Relaxed crystal structures

Mn2ScMoO6 (R3), relaxed in r2SCAN+U:
{"group": "R3", "cell": {"a": 5.32, "c": 13.989}, "sites": [["Mn", "3a", 0, 0, 0.284], ["Mn", "3a", 0, 0, 0.7896], ["Sc", "3a", 0, 0, 0.5051], ["Mo", "3a", 0, 0, 0.0021], ["O", "9b", 0.0419, 0.3375, 0.0687], ["O", "9b", 0.6381, 0.9457, 0.5737]]}

Ca2CrMoO6 (P21/c), relaxed in r2SCAN+U:
{"group": "P2_1/n", "cell": {"a": 5.396, "b": 5.544, "c": 7.55, "beta": 90.16}, "sites": [["Ca", "4e", 0.985, 0.0482, 0.2507], ["Cr", "2b", 0.5, 0, 0], ["Mo", "2c", 0.5, 0, 0.5], ["O", "4e", 0.0822, 0.4795, 0.2453], ["O", "4e", 0.7035, 0.2918, 0.0435], ["O", "4e", 0.7071, 0.2933, 0.4556]]}

Co2MnMoO6 (R3), relaxed in r2SCAN+U:
{"group": "R3", "cell": {"a": 5.192, "c": 13.937}, "sites": [["Co", "3a", 0, 0, 0.291], ["Mn", "3a", 0, 0, 0.7972], ["Co", "3a", 0, 0, 0.5142], ["Mo", "3a", 0, 0, 0.0066], ["O", "9b", 0.0378, 0.3308, 0.0708], ["O", "9b", 0.6317, 0.9533, 0.5777]]}

CoMn2MoO6 (R3), relaxed in r2SCAN+U:
{"group": "R3", "cell": {"a": 5.23, "c": 14.042}, "sites": [["Co", "3a", 0, 0, 0.291], ["Mn", "3a", 0, 0, 0.7961], ["Mn", "3a", 0, 0, 0.5137], ["Mo", "3a", 0, 0, 0.006], ["O", "9b", 0.034, 0.3306, 0.0689], ["O", "9b", 0.6248, 0.9537, 0.5768]]}

ZnMn2MoO6 (R3), relaxed in r2SCAN+U:
{"group": "R3", "cell": {"a": 5.252, "c": 14.098}, "sites": [["Zn", "3a", 0, 0, 0.289], ["Mn", "3a", 0, 0, 0.8178], ["Mn", "3a", 0, 0, 0.5309], ["Mo", "3a", 0, 0, 0.0292], ["O", "9b", 0.0306, 0.3222, 0.0905], ["O", "9b", 0.6241, 0.9532, 0.5967]]}

NiMn2MoO6 (R3), relaxed in r2SCAN+U:
{"group": "R3", "cell": {"a": 5.196, "c": 14.117}, "sites": [["Ni", "3a", 0, 0, 0.3], ["Mn", "3a", 0, 0, 0.7923], ["Mn", "3a", 0, 0, 0.5122], ["Mo", "3a", 0, 0, -0.0001], ["O", "9b", 0.0349, 0.3337, 0.0638], ["O", "9b", 0.622, 0.9598, 0.573]]}

CoMn2MoO6 (R3), relaxed in r2SCAN+U:
{"group": "R3", "cell": {"a": 5.264, "c": 13.86}, "sites": [["Mn", "3a", 0, 0, 0.289], ["Mn", "3a", 0, 0, 0.7999], ["Co", "3a", 0, 0, 0.5177], ["Mo", "3a", 0, 0, 0.0117], ["O", "9b", 0.0388, 0.3264, 0.0765], ["O", "9b", 0.6321, 0.9422, 0.5819]]}
